Relaxed surfaces of LiBiW2O8 (P2/c)

Miller indices refer to the conventional cell with roughly a = 5.2 Å, b = 6.0 Å, c = 11.2 Å, beta = 114.0°. A slab's termination, or an adsorbate's site, needn't be the most stable one. Unless it was free, the lattice is the bulk crystal's, which may come from another functional.

A (010) slab (4 Bi, 4 Li, 32 O and 8 W atoms), relaxed in r2SCAN:
48
Lattice="4.9772 0 0 -0.3956 10.0574 0 0 0 25.2331" pbc="T T F"
O 1.785 1.139 7.52
O 0.506 3.89 7.52
O 1.991 6.249 7.513
O -0.096 8.837 7.513
Bi 3.634 2.514 7.654
Li 3.436 7.543 8.187
W 1.154 5.185 8.59
W 0.741 9.901 8.59
O 4.49 1.113 9.024
O 2.778 3.915 9.024
O 4.647 6.129 9.112
O 2.225 8.958 9.112
O 2.106 5.875 10.236
O -0.211 9.211 10.236
O 2.1 1.112 10.281
O 0.191 3.916 10.281
W 3.621 0.246 10.742
W 3.646 4.783 10.742
Li 1.145 2.514 11.288
Bi 0.948 7.543 11.438
O 4.189 6.089 11.845
O 2.683 8.997 11.845
O 4.413 1.386 11.863
O 2.855 3.643 11.863
O 1.898 1.061 13.388
O 0.392 3.968 13.388
O 1.727 6.415 13.37
O 0.168 8.671 13.37
Bi 3.634 2.514 13.795
Li 3.436 7.543 13.945
W 0.935 5.275 14.491
W 0.96 9.811 14.491
O 4.792 0.846 14.997
O 2.476 4.182 14.997
O 4.391 6.141 14.952
O 2.482 8.945 14.952
O 2.357 1.1 16.121
O -0.066 3.929 16.121
O 1.803 6.142 16.209
O 0.092 8.944 16.209
W 3.84 0.156 16.643
W 3.427 4.872 16.643
Li 1.145 2.514 17.046
Bi 0.948 7.543 17.579
O 4.677 1.22 17.721
O 2.591 3.808 17.721
O 4.076 6.168 17.713
O 2.796 8.918 17.713
